Relaxed structures: Cmcm Nb2B3(010) on Fm-3m TiN(100)

8 cells of Nb2B3(010) on 9 of TiN(100), with [10-1] along [011]; the film is strained by +1.6% and −3.9% in the plane and +0.7% along its normal. The learned potential PET-MAD placed the film on the substrate, for up to three pairs of terminations. DFT then relaxed up to 6 Å on each side of the interface, with the rest of the substrate held and the rest of the film rigid, and the same atoms of each slab alone.

The interface (96 B, 54 N, 64 Nb and 54 Ti atoms), relaxed in r2SCAN+rVV10:
268
Lattice="8.9787 0 0 0 8.9787 0 0 0 44.8" pbc="T T F"
N 0.001 0 7.116
N 2.994 0 7.116
N 5.987 0 7.116
N 0.001 2.993 7.116
N 2.994 2.993 7.116
N 5.987 2.993 7.116
N 0.001 5.985 7.116
N 2.994 5.985 7.116
N 5.987 5.985 7.116
Ti 1.496 1.494 7.298
Ti 4.489 1.494 7.298
Ti 7.482 1.494 7.298
Ti 1.496 4.487 7.298
Ti 4.489 4.487 7.298
Ti 7.482 4.487 7.298
Ti 1.496 7.48 7.298
Ti 4.489 7.48 7.298
Ti 7.482 7.48 7.298
N 1.496 1.495 9.279
N 4.489 1.495 9.279
N 7.482 1.495 9.279
Ti 2.991 2.991 9.299
Ti 5.984 2.991 9.299
Ti 8.976 2.991 9.299
N 1.496 4.488 9.279
N 4.489 4.488 9.279
N 7.482 4.488 9.279
Ti 2.991 5.984 9.299
Ti 5.984 5.984 9.299
Ti 8.976 5.984 9.299
N 1.496 7.481 9.279
N 4.489 7.481 9.279
N 7.482 7.481 9.279
Ti 2.991 8.977 9.299
Ti 5.984 8.977 9.299
Ti 8.976 8.977 9.299
Ti 1.494 1.496 11.379
Ti 4.487 1.496 11.379
Ti 7.48 1.496 11.379
N -0.001 2.992 11.409
N 2.992 2.992 11.409
N 5.985 2.992 11.409
Ti 1.494 4.489 11.379
Ti 4.487 4.489 11.379
Ti 7.48 4.489 11.379
N -0.001 5.984 11.409
N 2.992 5.984 11.409
N 5.985 5.984 11.409
Ti 1.494 7.482 11.379
Ti 4.487 7.482 11.379
Ti 7.48 7.482 11.379
N -0.001 8.977 11.409
N 2.992 8.977 11.409
N 5.985 8.977 11.409
Ti 8.977 0 13.508
N 1.493 1.496 13.483
N 4.488 1.496 13.463
N 7.484 1.496 13.483
Ti -0.001 2.991 13.509
Ti 2.99 2.994 13.503
Ti 5.987 2.995 13.502
N 1.496 4.488 13.496
N 4.488 4.491 13.483
N 7.481 4.488 13.495
Ti 2.993 5.984 13.509
Ti 5.984 5.986 13.508
Ti 8.977 5.985 13.541
N 1.496 7.482 13.495
N 4.488 7.479 13.483
N 7.481 7.482 13.495
Ti 2.989 8.976 13.501
Ti 5.987 8.976 13.504
Ti 1.516 1.493 15.582
Ti 4.486 1.496 15.567
Ti 7.464 1.498 15.582
N 0 2.999 15.596
N 2.989 2.995 15.592
N 5.989 2.995 15.587
Ti 1.472 4.512 15.609
Ti 4.491 4.469 15.582
Ti 7.505 4.511 15.61
N 2.986 5.985 15.596
N 5.992 5.985 15.596
Ti 1.474 7.46 15.61
Ti 4.486 7.5 15.582
Ti 7.507 7.456 15.609
N -0.001 8.971 15.596
N 2.989 8.975 15.588
N 5.988 8.975 15.59
N 0 5.985 15.657
Ti 8.974 0.09 17.61
N 4.491 1.495 17.577
Ti 0.005 2.9 17.61
Ti 2.975 3.012 17.61
Ti 5.997 3.001 17.61
Ti 3.086 5.98 17.609
Ti 5.895 5.99 17.611
Ti 2.982 8.965 17.614
Ti 6.003 8.962 17.604
Ti 0.003 5.984 17.688
N 1.549 1.494 17.783
N 7.432 1.496 17.781
N 4.492 4.437 17.783
N 4.49 7.532 17.782
N 1.466 4.518 17.91
N 7.512 4.521 17.91
N 7.513 7.45 17.896
N 1.465 7.452 17.919
Nb 2.174 1.472 19.994
Nb 6.842 1.512 19.991
Nb 4.525 3.826 19.993
Nb 4.485 8.136 19.992
Nb 0.024 3.862 20.057
Nb 2.136 5.978 20.059
Nb 6.875 5.984 20.054
Nb 0.018 8.101 20.057
B 0.018 1.492 20.831
B 4.507 1.492 20.772
B 2.271 3.729 20.834
B 4.507 5.981 20.831
B 6.745 8.233 20.833
B 6.76 3.744 20.852
B 0.017 5.982 20.947
B 2.255 8.218 20.854
B 3.391 0.375 21.706
B 7.878 0.363 21.724
B 1.137 2.621 21.724
B 5.625 2.609 21.705
B 3.378 4.862 21.724
B 5.636 7.101 21.723
B 7.865 4.85 21.796
B 1.148 7.112 21.797
Nb 5.624 0.375 22.648
Nb 3.391 2.608 22.649
Nb 1.137 0.373 22.666
Nb 7.878 2.61 22.666
Nb 1.147 4.852 22.698
Nb 5.626 4.863 22.666
Nb 3.389 7.1 22.667
Nb 7.867 7.111 22.698
B 3.388 0.372 23.568
B 7.874 0.37 23.576
B 1.141 2.614 23.576
B 5.628 2.612 23.567
B 3.386 4.858 23.576
B 7.869 4.854 23.597
B 1.146 7.109 23.597
B 5.629 7.104 23.576
B 0.018 1.492 24.483
B 4.508 1.492 24.475
B 2.27 3.729 24.484
B 6.749 3.733 24.482
B 0.018 5.981 24.494
B 4.508 5.981 24.483
B 2.267 8.229 24.482
B 6.745 8.233 24.483
Nb 2.263 1.492 25.39
Nb 6.753 1.492 25.39
Nb 0.019 3.736 25.39
Nb 4.508 3.736 25.39
Nb 2.263 5.981 25.39
Nb 6.753 5.981 25.39
Nb 0.019 8.226 25.39
Nb 4.508 8.226 25.39
B 0.018 1.492 26.297
B 4.507 1.492 26.297
B 2.262 3.737 26.297
B 6.752 3.737 26.297
B 0.018 5.981 26.297
B 4.507 5.981 26.297
B 2.262 8.226 26.297
B 6.752 8.226 26.297
B 3.384 0.37 27.272
B 7.874 0.37 27.272
B 1.14 2.615 27.272
B 5.629 2.615 27.272
B 3.384 4.86 27.272
B 7.874 4.86 27.272
B 1.14 7.104 27.272
B 5.629 7.104 27.272
Nb 1.139 0.37 28.009
Nb 5.629 0.37 28.009
Nb 3.384 2.614 28.009
Nb 7.874 2.614 28.009
Nb 1.139 4.859 28.009
Nb 5.629 4.859 28.009
Nb 3.384 7.104 28.009
Nb 7.874 7.104 28.009
Nb 3.384 0.37 29.868
Nb 7.873 0.37 29.868
Nb 1.139 2.615 29.868
Nb 5.628 2.615 29.868
Nb 3.384 4.86 29.868
Nb 7.873 4.86 29.868
Nb 1.139 7.104 29.868
Nb 5.628 7.104 29.868
B 1.139 0.37 30.605
B 5.629 0.37 30.605
B 3.384 2.615 30.605
B 7.873 2.615 30.605
B 1.139 4.86 30.605
B 5.629 4.86 30.605
B 3.384 7.104 30.605
B 7.873 7.104 30.605
B 2.263 1.492 31.578
B 6.752 1.492 31.578
B 0.018 3.737 31.578
B 4.507 3.737 31.578
B 2.263 5.982 31.578
B 6.752 5.982 31.578
B 0.018 8.226 31.578
B 4.507 8.226 31.578
Nb 0.019 1.492 32.486
Nb 4.508 1.492 32.486
Nb 2.264 3.736 32.486
Nb 6.753 3.736 32.486
Nb 0.019 5.981 32.486
Nb 4.508 5.981 32.486
Nb 2.264 8.226 32.486
Nb 6.753 8.226 32.486
B 2.262 1.49 33.372
B 6.751 1.49 33.372
B 0.017 3.735 33.372
B 4.506 3.735 33.372
B 2.262 5.979 33.372
B 6.751 5.979 33.372
B 0.017 8.224 33.372
B 4.506 8.224 33.372
B 1.14 0.367 34.274
B 5.629 0.367 34.274
B 3.384 2.612 34.274
B 7.874 2.612 34.274
B 1.14 4.856 34.274
B 5.629 4.856 34.274
B 3.384 7.101 34.274
B 7.874 7.101 34.274
Nb 3.385 0.367 35.161
Nb 7.874 0.367 35.161
Nb 1.14 2.612 35.161
Nb 5.63 2.612 35.161
Nb 3.385 4.856 35.161
Nb 7.874 4.856 35.161
Nb 1.14 7.101 35.161
Nb 5.63 7.101 35.161
B 1.14 0.367 36.074
B 5.629 0.367 36.074
B 3.385 2.611 36.074
B 7.874 2.611 36.074
B 1.14 4.856 36.074
B 5.629 4.856 36.074
B 3.385 7.101 36.074
B 7.874 7.101 36.074
B 2.262 1.487 37.031
B 6.751 1.487 37.031
B 0.017 3.732 37.031
B 4.506 3.732 37.031
B 2.262 5.976 37.031
B 6.751 5.976 37.031
B 0.017 8.221 37.031
B 4.506 8.221 37.031
Nb 0.017 1.489 37.737
Nb 4.507 1.489 37.737
Nb 2.262 3.734 37.737
Nb 6.751 3.734 37.737
Nb 0.017 5.978 37.737
Nb 4.507 5.978 37.737
Nb 2.262 8.223 37.737
Nb 6.751 8.223 37.737

The strained slab of Cmcm Nb2B3(010) alone (96 B and 64 Nb atoms), relaxed in r2SCAN+rVV10:
160
Lattice="8.9787 0 0 0 8.9787 0 0 0 30.72" pbc="T T F"
Nb 2.271 1.49 6.506
Nb 6.76 1.49 6.506
Nb 0.026 3.735 6.506
Nb 4.515 3.735 6.506
Nb 2.271 5.979 6.506
Nb 6.76 5.979 6.506
Nb 0.026 8.224 6.506
Nb 4.515 8.224 6.506
B 0.026 1.49 7.227
B 4.515 1.49 7.227
B 2.271 3.735 7.227
B 6.76 3.735 7.227
B 0.026 5.98 7.227
B 4.515 5.98 7.227
B 2.271 8.224 7.227
B 6.76 8.224 7.227
B 3.393 0.368 8.15
B 7.882 0.368 8.15
B 1.148 2.613 8.15
B 5.638 2.613 8.149
B 3.393 4.857 8.15
B 7.882 4.857 8.15
B 1.148 7.102 8.149
B 5.638 7.102 8.149
Nb 1.148 0.368 9.093
Nb 5.638 0.368 9.093
Nb 3.393 2.612 9.093
Nb 7.882 2.612 9.093
Nb 1.148 4.857 9.093
Nb 5.638 4.857 9.093
Nb 3.393 7.102 9.093
Nb 7.882 7.102 9.093
B 3.393 0.368 9.996
B 7.882 0.368 9.996
B 1.148 2.612 9.996
B 5.638 2.612 9.996
B 3.393 4.857 9.996
B 7.882 4.857 9.996
B 1.148 7.102 9.996
B 5.638 7.102 9.996
B 0.026 1.49 10.9
B 4.515 1.49 10.9
B 2.271 3.735 10.9
B 6.76 3.735 10.9
B 0.026 5.979 10.9
B 4.515 5.979 10.9
B 2.271 8.224 10.9
B 6.76 8.224 10.9
Nb 2.271 1.49 11.812
Nb 6.76 1.49 11.812
Nb 0.026 3.735 11.812
Nb 4.516 3.735 11.812
Nb 2.271 5.979 11.812
Nb 6.76 5.979 11.812
Nb 0.026 8.224 11.812
Nb 4.516 8.224 11.812
B 0.025 1.49 12.72
B 4.514 1.49 12.72
B 2.27 3.735 12.72
B 6.759 3.735 12.72
B 0.025 5.98 12.72
B 4.514 5.98 12.72
B 2.27 8.225 12.72
B 6.759 8.225 12.72
B 3.392 0.369 13.694
B 7.881 0.369 13.694
B 1.147 2.614 13.694
B 5.637 2.614 13.694
B 3.392 4.858 13.694
B 7.881 4.858 13.694
B 1.147 7.103 13.694
B 5.637 7.103 13.694
Nb 1.147 0.368 14.431
Nb 5.636 0.368 14.431
Nb 3.392 2.613 14.431
Nb 7.881 2.613 14.431
Nb 1.147 4.857 14.431
Nb 5.636 4.857 14.431
Nb 3.392 7.102 14.431
Nb 7.881 7.102 14.431
Nb 3.391 0.369 16.291
Nb 7.88 0.369 16.291
Nb 1.147 2.613 16.291
Nb 5.636 2.613 16.291
Nb 3.391 4.858 16.291
Nb 7.88 4.858 16.291
Nb 1.147 7.103 16.291
Nb 5.636 7.103 16.291
B 1.147 0.369 17.027
B 5.636 0.369 17.027
B 3.392 2.613 17.027
B 7.881 2.613 17.027
B 1.147 4.858 17.027
B 5.636 4.858 17.027
B 3.392 7.103 17.027
B 7.881 7.103 17.027
B 2.27 1.491 18.001
B 6.759 1.491 18.001
B 0.025 3.735 18.001
B 4.515 3.735 18.001
B 2.27 5.98 18.001
B 6.759 5.98 18.001
B 0.025 8.225 18.001
B 4.515 8.225 18.001
Nb 0.026 1.49 18.908
Nb 4.516 1.49 18.908
Nb 2.271 3.735 18.908
Nb 6.76 3.735 18.908
Nb 0.026 5.979 18.908
Nb 4.516 5.979 18.908
Nb 2.271 8.224 18.908
Nb 6.76 8.224 18.908
B 2.269 1.489 19.795
B 6.759 1.489 19.795
B 0.025 3.733 19.795
B 4.514 3.733 19.795
B 2.269 5.978 19.795
B 6.759 5.978 19.795
B 0.025 8.223 19.795
B 4.514 8.223 19.795
B 1.147 0.365 20.696
B 5.637 0.365 20.696
B 3.392 2.61 20.696
B 7.881 2.61 20.696
B 1.147 4.855 20.696
B 5.637 4.855 20.696
B 3.392 7.1 20.696
B 7.881 7.1 20.696
Nb 3.393 0.365 21.584
Nb 7.882 0.365 21.584
Nb 1.148 2.61 21.584
Nb 5.637 2.61 21.584
Nb 3.393 4.855 21.584
Nb 7.882 4.855 21.584
Nb 1.148 7.1 21.584
Nb 5.637 7.1 21.584
B 1.147 0.365 22.497
B 5.637 0.365 22.497
B 3.392 2.61 22.497
B 7.881 2.61 22.497
B 1.147 4.855 22.497
B 5.637 4.855 22.497
B 3.392 7.099 22.497
B 7.881 7.099 22.497
B 2.269 1.486 23.454
B 6.759 1.486 23.454
B 0.025 3.73 23.454
B 4.514 3.73 23.454
B 2.269 5.975 23.454
B 6.759 5.975 23.454
B 0.025 8.22 23.454
B 4.514 8.22 23.454
Nb 0.025 1.487 24.16
Nb 4.514 1.487 24.16
Nb 2.269 3.732 24.16
Nb 6.759 3.732 24.16
Nb 0.025 5.977 24.16
Nb 4.514 5.977 24.16
Nb 2.269 8.222 24.16
Nb 6.759 8.222 24.16
